Relaxed structures: Immm CsO(010) on C2/c Bi2Se3O10(11-1)

5 cells of CsO(010) on 2 of Bi2Se3O10(11-1), with [10-1] along [1-10]; the film is strained by +3.3% and −3.6% in the plane and +0.2% along its normal. The learned potential PET-MAD placed the film on the substrate, for up to three pairs of terminations. DFT then relaxed up to 6 Å on each side of the interface, with the rest of the substrate held and the rest of the film rigid, and the same atoms of each slab alone.

The interface (32 Bi, 60 Cs, 220 O and 48 Se atoms), relaxed in r2SCAN+rVV10:
360
Lattice="8.7064 0 0 3.217 18.3223 0 0 0 56" pbc="T T F"
O 8.089 7.768 7.217
O 5.345 16.929 7.217
O 3.881 4.089 7.753
O 9.843 13.25 7.753
Se 8.553 7.094 8.597
Se 5.808 16.255 8.597
O 8.322 0.458 8.908
O 5.577 9.619 8.908
Se 2.84 3.784 8.999
Se 8.801 12.945 8.999
O 2.741 2.093 9.117
Bi 6.091 4.335 9.05
O 8.703 11.254 9.117
Bi 3.346 13.497 9.05
O 6.015 1.93 9.436
O 8.206 3.213 9.353
O 7.091 6.415 9.351
O 3.27 11.091 9.436
O 5.462 12.374 9.353
O 4.346 15.576 9.351
Se 7.671 1.677 9.747
Se 4.926 10.838 9.747
O 2.639 7.893 9.84
O 8.601 17.055 9.84
O 8.518 8.398 9.853
O 5.773 17.559 9.853
O 4.12 4.078 10.253
O 10.081 13.239 10.253
Bi 3.929 0.832 10.489
Bi 9.891 9.993 10.489
O 6.346 4.631 11.227
Bi 6.52 8.181 11.18
O 3.601 13.793 11.227
Bi 3.776 17.342 11.18
O 7.892 1.358 11.349
Se 2.817 7.259 11.341
O 5.148 10.519 11.349
Se 8.779 16.42 11.341
O 2.124 5.792 11.635
O 8.086 14.953 11.635
O 4.417 6.98 11.684
O 10.378 16.141 11.684
O 2.116 0.539 11.994
Se 7.906 5 11.95
O 8.078 9.7 11.994
Se 5.161 14.161 11.95
O 2.364 3.084 12.128
O 8.326 12.245 12.128
O 7.737 6.651 12.315
O 2.159 8.422 12.336
O 4.993 15.812 12.315
O 8.121 17.583 12.336
Bi 4.127 4.426 12.487
Bi 10.089 13.587 12.487
O 5.008 2.275 12.615
O 2.264 11.436 12.615
Se 1.57 1.883 13.021
Se 7.531 11.044 13.021
O 7.563 4.235 13.416
O 4.818 13.396 13.416
O 6.046 8.645 13.496
O 3.301 17.806 13.496
Se 6.091 1.918 13.892
Se 3.346 11.079 13.892
O 2.592 1.496 14.319
O 8.554 10.657 14.319
Bi 9.435 8.562 14.411
Bi 6.69 17.723 14.411
O 5.66 6.185 14.468
O 2.916 15.346 14.468
O 2.883 4.436 14.564
O 8.845 13.597 14.564
O 5.301 0.667 14.738
O 2.557 9.829 14.738
O 9.239 5.816 14.929
Se 5.635 7.838 14.918
O 6.494 14.977 14.929
Se 11.596 16.999 14.918
O 5.596 3.21 14.989
O 2.851 12.371 14.989
O 2.742 7.121 15.171
O 8.704 16.282 15.171
O 8.577 2.677 15.359
Se 2.101 5.618 15.422
O 5.832 11.838 15.359
Se 8.063 14.779 15.422
Bi 7.114 4.806 15.545
Bi 4.369 13.967 15.545
O 7.219 7.909 15.694
O 4.475 17.07 15.694
O 9.538 8.992 16.639
O 6.793 18.153 16.639
Bi 3.682 2.933 16.789
Bi 9.643 12.094 16.789
Se 8.694 2.122 16.911
Se 5.949 11.283 16.911
O 2.218 5.062 16.975
O 8.18 14.223 16.975
O 8.053 0.618 17.162
O 5.309 9.779 17.162
O 5.199 4.529 17.344
O 2.455 13.69 17.344
O 1.557 1.923 17.405
Se 2.416 9.062 17.415
O 7.518 11.084 17.405
Se 8.378 18.223 17.415
O 5.494 7.072 17.595
O 11.456 16.233 17.595
O 7.912 3.303 17.769
O 5.167 12.464 17.769
O 5.135 1.555 17.865
Bi 7.323 8.338 17.922
O 2.391 10.716 17.865
Bi 4.578 17.5 17.922
O 8.203 6.244 18.014
O 5.458 15.405 18.014
Se 4.705 5.822 18.441
Se 10.667 14.983 18.441
O 1.954 8.22 18.821
O 7.915 17.381 18.821
O 3.295 3.468 18.938
O 9.257 12.63 18.938
Se 9.25 5.866 19.318
Se 6.505 15.027 19.318
O 5.752 5.444 19.745
O 3.007 14.606 19.745
Bi 6.632 3.35 19.837
Bi 3.888 12.511 19.837
O 2.858 0.972 19.894
O 8.819 10.134 19.894
O 6.043 8.385 19.989
O 3.298 17.546 19.989
O 8.461 4.616 20.164
O 5.716 13.777 20.164
Se 2.832 2.626 20.344
Se 8.794 11.787 20.344
O 6.436 0.604 20.354
O 8.755 7.159 20.415
O 3.692 9.765 20.354
O 6.011 16.32 20.415
O 8.646 1.909 20.596
O 5.901 11.07 20.596
Se 8.005 0.406 20.847
O 3.03 6.626 20.784
Se 5.261 9.567 20.847
O 8.992 15.787 20.784
Bi 1.567 8.755 20.97
Bi 7.528 17.916 20.97
O 4.417 2.696 21.119
O 10.379 11.857 21.119
O 6.735 3.78 22.065
O 3.991 12.941 22.065
Bi 6.841 6.882 22.214
Bi 4.096 16.043 22.214
Se 3.147 6.07 22.337
Se 9.109 15.231 22.337
O 5.378 9.011 22.4
O 11.339 18.172 22.4
O 2.506 4.567 22.588
O 8.468 13.728 22.588
Se 8.32 3.85 22.841
O 4.716 5.872 22.83
O 8.359 8.478 22.77
Se 5.575 13.011 22.841
O 10.678 15.033 22.83
O 5.614 17.639 22.77
O 2.692 1.86 23.021
O 8.653 11.021 23.021
O 2.365 7.252 23.195
O 8.327 16.413 23.195
Bi 4.52 3.126 23.348
O 8.294 5.503 23.291
Bi 10.482 12.287 23.348
O 5.55 14.665 23.291
O 5.401 1.031 23.44
O 2.656 10.193 23.44
Se 1.903 0.61 23.866
Se 7.864 9.771 23.866
O 7.917 2.999 24.257
O 5.2 12.184 24.253
O 3.678 16.56 24.34
O 6.572 7.362 24.358
Se 6.405 0.565 24.72
Se 3.694 9.733 24.703
O 2.921 0.199 25.165
O 5.958 4.828 25.171
O 8.896 9.377 25.164
Bi 6.957 16.22 25.221
Bi 9.7 7.175 25.316
O 3.249 14.035 25.302
O 3.196 3.16 25.549
O 9.213 12.341 25.593
O 9.075 15.081 25.64
O 5.981 1.934 25.739
Se 5.969 6.479 25.701
O 2.763 8.673 25.67
O 3.316 11.089 25.745
O 8.671 17.856 25.691
Se 3.293 15.685 25.756
O 0.865 4.552 25.883
O 3.02 5.875 25.866
O 6.923 13.792 25.988
O 6.228 10.644 26.293
Se 8.554 13.665 26.332
O 8.833 1.379 26.419
Bi 7.424 3.602 26.359
Se 2.45 4.405 26.366
Bi 4.734 12.687 26.457
O 4.85 15.717 26.481
O 7.436 6.373 26.592
Bi 4.161 1.299 27.095
Bi 10.23 10.418 27.239
O 9.716 7.769 27.439
O 7.069 16.709 27.41
O 5.357 3.097 27.848
Se 6.505 10.286 27.888
O 8.803 13.61 27.93
Se 0.347 0.905 27.98
O 2.546 4.077 27.953
O 5.1 5.742 28.028
O 2.82 12.238 27.985
O 5.875 8.791 28.235
O 11.751 17.646 28.212
O 1.985 0.738 28.338
O 8.11 10.302 28.284
Se 2.326 7.598 28.616
Se 8.364 16.768 28.581
O 5.716 11.457 28.717
O 5.201 0.155 28.756
O 2.5 9.309 28.882
O 3.87 14.479 28.901
O 8.301 1.961 28.951
Se 5.073 4.343 29.005
Bi 4.945 16.508 28.983
Bi 6.851 6.808 29.186
Se 2.746 13.25 29.433
O 6.721 4.537 29.5
O 1.473 7.076 29.926
O 7.439 16.289 29.898
O 5.188 6.841 30.518
O 3.628 12.413 30.536
Cs 7.68 12.96 30.606
O 4.305 17.461 30.854
Cs 5.091 9.822 31.383
O 7.87 10.3 31.387
Cs 1.033 2.106 31.549
O 3.667 3.065 31.497
O 6.314 6.809 31.507
Cs 10.378 16.638 31.804
Cs 4.071 0.253 31.975
Cs 3.028 5.688 32.058
O 9.7 14.062 32.205
Cs 6.291 3.67 32.282
Cs 8.732 7.951 32.32
Cs 4.848 14.555 32.292
O 4.59 17.448 32.29
Cs 10.397 11.371 32.509
O 7.535 10.514 32.817
O 3.517 2.991 32.976
O 10.838 14.208 33.133
O 8.443 17.786 34.487
O 1.24 6.725 34.65
O 7.553 3.098 34.651
O 3.414 10.356 34.68
O 5.808 14.17 34.749
Cs 8.678 14.801 34.989
Cs 7.951 0.208 35.232
Cs 6.263 11.311 35.153
Cs 1.653 3.851 35.284
Cs 3.978 7.637 35.29
Cs 5.781 16.913 35.312
Cs 7.327 5.834 35.419
Cs 4.897 2.141 35.456
Cs 9.533 9.494 35.545
Cs 3.238 13.175 35.541
O 8.553 17.662 35.971
O 7.701 3.008 36.125
O 1.342 6.634 36.133
O 3.601 10.248 36.156
O 6.013 14.104 36.21
O 3.182 3.098 37.794
O 5.567 6.762 37.794
O 7.951 10.427 37.794
O 10.336 14.091 37.794
O 4.014 17.755 37.794
Cs 3.529 0.33 38.545
Cs 0.442 2.197 38.549
Cs 5.914 3.995 38.545
Cs 2.827 5.861 38.549
Cs 8.299 7.659 38.545
Cs 5.212 9.526 38.549
Cs 10.683 11.324 38.545
Cs 7.596 13.19 38.549
Cs 4.362 14.988 38.545
Cs 9.981 16.855 38.549
O 3.179 3.097 39.299
O 5.564 6.761 39.299
O 7.948 10.426 39.299
O 10.333 14.09 39.299
O 4.011 17.755 39.299
O 7.535 3.098 40.992
O 1.213 6.762 40.992
O 3.598 10.427 40.992
O 5.983 14.091 40.992
O 8.367 17.755 40.992
Cs 7.882 0.33 41.743
Cs 4.795 2.197 41.746
Cs 1.561 3.995 41.743
Cs 7.18 5.861 41.746
Cs 3.945 7.659 41.743
Cs 9.565 9.526 41.746
Cs 6.33 11.324 41.743
Cs 3.243 13.19 41.746
Cs 8.715 14.988 41.743
Cs 5.628 16.855 41.746
O 7.532 3.097 42.496
O 1.21 6.761 42.496
O 3.595 10.426 42.496
O 5.98 14.09 42.496
O 8.364 17.755 42.496
O 3.182 3.098 44.189
O 5.567 6.762 44.189
O 7.951 10.427 44.189
O 10.336 14.091 44.189
O 4.014 17.755 44.189
Cs 3.506 0.304 44.916
Cs 0.458 2.229 44.911
Cs 5.891 3.968 44.916
Cs 2.843 5.894 44.911
Cs 8.276 7.633 44.916
Cs 5.228 9.558 44.911
Cs 10.66 11.297 44.916
Cs 7.612 13.223 44.911
Cs 4.339 14.962 44.916
Cs 9.997 16.887 44.911
O 3.174 3.1 45.698
O 5.558 6.765 45.698
O 7.943 10.429 45.698
O 10.328 14.094 45.698
O 4.006 17.758 45.698
O 7.534 3.104 47.234
O 1.213 6.768 47.234
O 3.597 10.432 47.234
O 5.982 14.097 47.234
O 8.367 17.761 47.234
Cs 7.836 0.34 48.171
Cs 4.854 2.187 48.192
Cs 1.514 4.005 48.171
Cs 7.239 5.852 48.192
Cs 3.899 7.669 48.171
Cs 9.624 9.516 48.192
Cs 6.284 11.334 48.171
Cs 3.302 13.18 48.192
Cs 8.668 14.998 48.171
Cs 5.687 16.845 48.192
O 7.538 3.096 48.736
O 1.217 6.76 48.736
O 3.601 10.425 48.736
O 5.986 14.089 48.736
O 8.371 17.753 48.736

The strained slab of Immm CsO(010) alone (60 Cs and 60 O atoms), relaxed in r2SCAN+rVV10:
120
Lattice="8.7064 0 0 3.217 18.3223 0 0 0 30.24" pbc="T T F"
O 3.096 3.087 6.516
O 5.481 6.751 6.515
O 7.867 10.415 6.514
O 10.254 14.078 6.514
O 3.93 17.744 6.516
Cs 3.391 0.313 7.1
Cs 0.42 2.194 7.105
Cs 5.774 3.977 7.099
Cs 2.805 5.859 7.106
Cs 8.16 7.642 7.101
Cs 5.191 9.524 7.102
Cs 10.545 11.305 7.1
Cs 7.577 13.188 7.1
Cs 4.224 14.97 7.103
Cs 9.96 16.851 7.1
O 3.1 3.085 8.009
O 5.485 6.749 8.008
O 7.869 10.414 8.007
O 10.253 14.078 8.007
O 3.931 17.743 8.009
O 7.454 3.086 9.54
O 9.839 6.751 9.541
O 3.516 10.416 9.54
O 5.9 14.08 9.541
O 8.285 17.744 9.54
Cs 7.788 0.289 10.356
Cs 4.733 2.221 10.353
Cs 1.467 3.954 10.356
Cs 7.117 5.885 10.353
Cs 3.852 7.619 10.356
Cs 9.502 9.55 10.352
Cs 6.236 11.282 10.355
Cs 3.18 13.214 10.354
Cs 8.621 14.947 10.355
Cs 5.565 16.878 10.353
O 7.453 3.087 11.038
O 9.838 6.752 11.038
O 3.517 10.416 11.038
O 5.902 14.079 11.038
O 8.286 17.744 11.037
O 3.107 3.09 12.787
O 5.492 6.754 12.787
O 7.877 10.418 12.787
O 10.261 14.083 12.787
O 3.94 17.747 12.787
Cs 3.455 0.322 13.539
Cs 9.074 2.188 13.542
Cs 5.839 3.987 13.539
Cs 2.752 5.853 13.542
Cs 8.224 7.651 13.539
Cs 5.137 9.518 13.542
Cs 10.609 11.316 13.539
Cs 7.522 13.182 13.542
Cs 4.287 14.98 13.539
Cs 9.906 16.846 13.542
O 3.104 3.089 14.292
O 5.489 6.753 14.292
O 7.874 10.418 14.292
O 10.258 14.082 14.292
O 3.937 17.747 14.292
O 7.461 3.09 15.985
O 9.845 6.754 15.985
O 3.523 10.418 15.985
O 5.908 14.083 15.985
O 8.293 17.747 15.985
Cs 7.808 0.322 16.736
Cs 4.721 2.188 16.74
Cs 1.486 3.987 16.736
Cs 7.106 5.853 16.74
Cs 3.871 7.651 16.736
Cs 9.49 9.518 16.74
Cs 6.256 11.316 16.736
Cs 3.169 13.182 16.74
Cs 8.64 14.98 16.736
Cs 5.553 16.846 16.74
O 7.458 3.089 17.49
O 9.842 6.753 17.49
O 3.521 10.418 17.49
O 5.905 14.082 17.49
O 8.29 17.747 17.49
O 3.107 3.09 19.182
O 5.492 6.754 19.182
O 7.877 10.418 19.182
O 10.261 14.083 19.182
O 3.94 17.747 19.182
Cs 3.432 0.296 19.909
Cs 9.09 2.221 19.904
Cs 5.816 3.96 19.909
Cs 2.768 5.886 19.904
Cs 8.201 7.625 19.909
Cs 5.153 9.55 19.904
Cs 10.586 11.289 19.909
Cs 7.538 13.214 19.904
Cs 4.264 14.954 19.909
Cs 9.922 16.879 19.904
O 3.099 3.092 20.692
O 5.484 6.757 20.692
O 7.868 10.421 20.692
O 10.253 14.086 20.692
O 3.931 17.75 20.692
O 7.46 3.095 22.227
O 9.845 6.76 22.227
O 3.523 10.424 22.227
O 5.907 14.089 22.227
O 8.292 17.753 22.227
Cs 7.761 0.332 23.164
Cs 4.78 2.179 23.185
Cs 1.44 3.997 23.164
Cs 7.165 5.843 23.185
Cs 3.824 7.661 23.164
Cs 9.549 9.508 23.185
Cs 6.209 11.325 23.164
Cs 3.228 13.172 23.185
Cs 8.594 14.99 23.164
Cs 5.612 16.837 23.185
O 7.464 3.087 23.729
O 9.848 6.752 23.729
O 3.527 10.417 23.729
O 5.911 14.081 23.729
O 8.296 17.745 23.729

The interface (32 Bi, 60 Cs, 220 O and 48 Se atoms), relaxed in r2SCAN+rVV10:
360
Lattice="8.7064 0 0 3.217 18.3223 0 0 0 56" pbc="T T F"
O 3.05 7.754 7.249
O 9.012 16.915 7.249
O 6.188 5.497 8.654
O 3.443 14.659 8.654
Se 2.712 7.432 8.787
Se 8.674 16.593 8.787
Bi 6.236 7.984 8.924
Bi 3.491 17.145 8.924
O 1.624 0.677 9.083
O 2.115 5.893 9.066
O 7.586 9.838 9.083
O 8.076 15.054 9.066
Se 7.742 5.24 9.303
Se 4.998 14.401 9.303
O 2.306 3.165 9.359
O 8.268 12.326 9.359
O 1.741 8.564 9.486
O 7.703 17.725 9.486
O 4.14 7.364 9.69
O 10.102 16.525 9.69
O 7.925 6.895 9.831
O 5.18 16.056 9.831
Bi 3.899 4.51 9.884
Bi 9.861 13.672 9.884
O 4.968 2.502 10.034
O 2.223 11.663 10.034
Se 1.447 1.942 10.202
Se 7.409 11.104 10.202
O 7.434 4.345 10.709
O 4.689 13.506 10.709
O 6.042 8.704 10.938
O 3.297 17.865 10.938
Se 6.041 1.995 11.221
Se 3.296 11.156 11.221
O 2.529 1.469 11.46
O 8.491 10.63 11.46
Bi 9.424 8.632 11.622
Bi 6.679 17.793 11.622
O 5.639 6.188 11.838
O 2.894 15.349 11.838
O 2.949 4.462 11.908
O 8.911 13.623 11.908
O 5.258 0.701 12.01
O 2.513 9.863 12.01
O 9.281 5.755 12.211
O 6.536 14.916 12.211
Se 5.594 7.814 12.341
Se 11.555 16.975 12.341
O 5.679 3.176 12.467
O 2.769 7.121 12.543
O 2.935 12.338 12.467
O 8.731 16.282 12.543
O 8.592 2.681 12.701
O 5.847 11.842 12.701
Se 2.11 5.646 12.771
Se 8.071 14.807 12.771
Bi 7.134 4.812 12.906
Bi 4.39 13.973 12.906
O 7.191 7.892 13.049
O 4.446 17.053 13.049
O 9.538 8.992 13.971
O 6.793 18.153 13.971
Bi 3.682 2.933 14.12
Bi 9.643 12.094 14.12
Se 8.694 2.122 14.243
Se 5.949 11.283 14.243
O 2.218 5.062 14.306
O 8.18 14.223 14.306
O 8.053 0.618 14.494
O 5.309 9.779 14.494
O 1.557 1.923 14.736
O 5.199 4.529 14.676
Se 2.416 9.062 14.747
O 7.518 11.084 14.736
O 2.455 13.69 14.676
Se 8.378 18.223 14.747
O 5.494 7.072 14.927
O 11.456 16.233 14.927
O 7.912 3.303 15.101
O 5.167 12.464 15.101
O 5.135 1.555 15.196
O 2.391 10.716 15.196
O 8.203 6.244 15.346
Bi 7.323 8.338 15.253
O 5.458 15.405 15.346
Bi 4.578 17.5 15.253
Se 4.705 5.822 15.772
Se 10.667 14.983 15.772
O 1.954 8.22 16.153
O 7.915 17.381 16.153
O 3.295 3.468 16.269
O 9.257 12.63 16.269
Se 9.25 5.866 16.649
Se 6.505 15.027 16.649
O 5.752 5.444 17.076
O 3.007 14.606 17.076
O 2.858 0.972 17.225
Bi 6.632 3.35 17.168
O 8.819 10.134 17.225
Bi 3.888 12.511 17.168
O 6.043 8.385 17.321
O 3.298 17.546 17.321
O 8.461 4.616 17.495
O 5.716 13.777 17.495
O 6.436 0.604 17.686
Se 2.832 2.626 17.675
O 8.755 7.159 17.746
O 3.692 9.765 17.686
Se 8.794 11.787 17.675
O 6.011 16.32 17.746
O 8.646 1.909 17.928
O 5.901 11.07 17.928
O 3.03 6.626 18.116
O 8.992 15.787 18.116
Se 8.005 0.406 18.179
Se 5.261 9.567 18.179
Bi 1.567 8.755 18.302
Bi 7.528 17.916 18.302
O 4.417 2.696 18.451
O 10.379 11.857 18.451
O 6.735 3.78 19.396
O 3.991 12.941 19.396
Bi 6.841 6.882 19.545
Bi 4.096 16.043 19.545
Se 3.147 6.07 19.668
O 5.378 9.011 19.732
Se 9.109 15.231 19.668
O 11.339 18.172 19.732
O 2.506 4.567 19.919
O 8.468 13.728 19.919
O 8.359 8.478 20.101
O 5.614 17.639 20.101
Se 8.32 3.85 20.172
O 4.716 5.872 20.162
Se 5.575 13.011 20.172
O 10.678 15.033 20.162
O 2.692 1.86 20.352
O 8.653 11.021 20.352
O 2.365 7.252 20.526
O 8.327 16.413 20.526
O 8.294 5.503 20.622
O 5.55 14.665 20.622
Bi 4.52 3.126 20.679
Bi 10.482 12.287 20.679
O 5.401 1.031 20.771
O 2.656 10.193 20.771
Se 1.903 0.61 21.198
Se 7.864 9.771 21.198
O 7.857 3.007 21.578
O 5.113 12.169 21.578
O 6.454 7.417 21.694
O 3.709 16.578 21.694
Se 6.447 0.654 22.075
Se 3.702 9.815 22.075
O 2.949 0.232 22.501
O 8.911 9.393 22.501
Bi 9.791 7.299 22.594
Bi 7.047 16.46 22.594
O 3.24 3.173 22.746
O 6.017 4.921 22.651
O 9.202 12.334 22.746
O 3.272 14.082 22.651
O 2.913 8.565 22.921
O 8.875 17.726 22.921
O 0.889 4.553 23.111
Se 5.991 6.575 23.1
O 6.851 13.714 23.111
Se 3.247 15.736 23.1
O 5.953 1.947 23.172
O 3.208 11.108 23.172
O 3.099 5.858 23.353
O 9.06 15.019 23.353
O 8.934 1.414 23.541
O 6.189 10.575 23.541
Se 2.458 4.354 23.604
Se 8.42 13.515 23.604
Bi 7.471 3.543 23.727
Bi 4.726 12.704 23.727
O 7.576 6.645 23.876
O 4.831 15.806 23.876
O 7.18 16.803 24.833
Bi 4.04 1.638 24.943
O 9.962 7.677 24.881
Bi 10.007 10.804 24.913
Se 0.333 0.864 25.099
O 2.579 3.806 25.146
Se 6.31 10.041 25.091
O 8.515 12.946 25.141
O 11.635 17.672 25.297
O 5.63 8.579 25.352
O 2.76 12.442 25.426
O 1.914 0.637 25.549
O 5.522 3.255 25.522
Se 2.918 7.831 25.481
Se 8.79 16.957 25.541
O 7.864 9.873 25.574
O 3.157 14.947 25.747
O 5.863 5.761 25.838
O 5.507 11.302 25.899
O 8.288 1.992 26.02
O 2.823 9.483 25.986
O 5.434 0.262 26.05
O 8.566 4.905 26.089
Bi 4.931 16.286 26.125
Bi 7.677 7.01 26.184
Se 10.976 13.733 26.524
Se 5.06 4.503 26.639
O 5.86 14.285 26.59
O 2.803 7.037 26.963
O 8.505 16.094 26.976
O 3.531 2.215 27.084
O 9.693 11.297 27.087
Se 0.962 4.696 27.384
Bi 4.286 11.243 27.801
O 3.195 13.261 27.852
Se 6.826 13.731 27.877
O 6.051 4.128 27.992
O 8.952 8.795 27.966
O 6.247 9.913 28.106
O 6.435 18.006 28.092
O 9.118 6.137 28.198
O 6.197 7.199 28.216
O 3.893 16.168 28.241
O 9.02 3.527 28.425
Se 9.15 10.45 28.45
O 10.451 17.855 28.382
Se 3.348 1.344 28.505
Bi 7.132 2.228 28.456
O 5.742 12.626 28.682
Bi 1.919 7.687 28.998
Se 5.903 8.59 29.043
O 6.859 14.997 29.022
O 4.961 1.268 29.105
Bi 8.196 16.941 29.057
Se 11.713 17.143 29.216
O 1.904 10.168 29.275
O 4.287 8.739 29.374
O 0.678 0.033 29.863
O 6.745 8.625 30.445
O 11.039 16.18 30.371
O 7.555 2.625 30.556
Cs 7.249 5.649 30.591
Cs 3.571 13.351 30.941
O 1.423 6.622 30.952
O 8.111 17.376 31.283
O 6.81 3.003 31.763
Cs 1.226 3.732 31.794
Cs 4.29 1.797 32.001
Cs 5.398 16.4 31.965
Cs 8.864 14.542 32.109
Cs 4.008 7.427 32.217
Cs 9.303 9.48 32.154
Cs 7.556 0.167 32.294
Cs 5.76 10.989 32.305
O 6.236 13.779 32.327
O 9.788 6.551 32.376
O 2.897 11.054 32.422
O 7.995 17.425 32.752
O 3.205 9.889 33.249
O 5.116 13.916 33.264
O 2.653 3.048 34.366
O 4.976 6.678 34.649
O 7.455 10.284 34.558
O 3.423 17.909 34.637
O 9.66 14.253 34.695
Cs 5.395 3.909 35.155
Cs 7.759 7.524 35.163
Cs 10.279 11.441 35.165
Cs 2.963 0.184 35.251
Cs 2.32 5.863 35.267
Cs 7.039 13.126 35.282
Cs 3.732 14.953 35.339
Cs 8.714 2.302 35.356
Cs 9.451 16.927 35.408
Cs 4.764 9.471 35.551
O 2.735 3.029 35.861
O 7.596 10.227 36.04
O 5.113 6.534 36.118
O 3.542 17.887 36.118
O 9.735 14.198 36.174
O 6.971 3.123 37.753
O 9.355 6.787 37.753
O 3.034 10.451 37.753
O 5.418 14.116 37.753
O 7.803 17.78 37.753
Cs 7.318 0.355 38.504
Cs 4.231 2.222 38.508
Cs 0.996 4.02 38.504
Cs 6.616 5.886 38.508
Cs 3.381 7.684 38.504
Cs 9.001 9.55 38.508
Cs 5.766 11.349 38.504
Cs 2.679 13.215 38.508
Cs 8.15 15.013 38.504
Cs 5.063 16.879 38.508
O 6.968 3.122 39.258
O 9.352 6.786 39.258
O 3.031 10.451 39.258
O 5.415 14.115 39.258
O 7.8 17.779 39.258
O 2.618 3.123 40.95
O 5.002 6.787 40.95
O 7.387 10.451 40.95
O 9.772 14.116 40.95
O 3.45 17.78 40.95
Cs 2.965 0.355 41.702
Cs 8.584 2.222 41.705
Cs 5.349 4.02 41.702
Cs 2.263 5.886 41.705
Cs 7.734 7.684 41.702
Cs 4.647 9.55 41.705
Cs 10.119 11.349 41.702
Cs 7.032 13.215 41.705
Cs 3.797 15.013 41.702
Cs 9.417 16.879 41.705
O 2.615 3.122 42.455
O 4.999 6.786 42.455
O 7.384 10.451 42.455
O 9.769 14.115 42.455
O 3.447 17.779 42.455
O 6.971 3.123 44.148
O 9.355 6.787 44.148
O 3.034 10.451 44.148
O 5.418 14.116 44.148
O 7.803 17.78 44.148
Cs 7.295 0.329 44.874
Cs 4.247 2.254 44.87
Cs 0.973 3.993 44.874
Cs 6.632 5.919 44.87
Cs 3.358 7.658 44.874
Cs 9.016 9.583 44.87
Cs 5.743 11.322 44.874
Cs 2.695 13.248 44.87
Cs 8.127 14.987 44.874
Cs 5.079 16.912 44.87
O 6.962 3.125 45.657
O 9.347 6.79 45.657
O 3.025 10.454 45.657
O 5.41 14.119 45.657
O 7.795 17.783 45.657
O 2.617 3.128 47.193
O 5.002 6.793 47.193
O 7.386 10.457 47.193
O 9.771 14.122 47.193
O 3.449 17.786 47.193
Cs 2.918 0.365 48.13
Cs 5.303 4.03 48.13
Cs 7.688 7.694 48.13
Cs 10.072 11.359 48.13
Cs 3.751 15.023 48.13
Cs 8.643 2.212 48.151
Cs 2.322 5.876 48.151
Cs 4.706 9.541 48.151
Cs 7.091 13.205 48.151
Cs 9.476 16.87 48.151
O 2.621 3.121 48.695
O 5.005 6.785 48.695
O 7.39 10.45 48.695
O 9.775 14.114 48.695
O 3.453 17.778 48.695
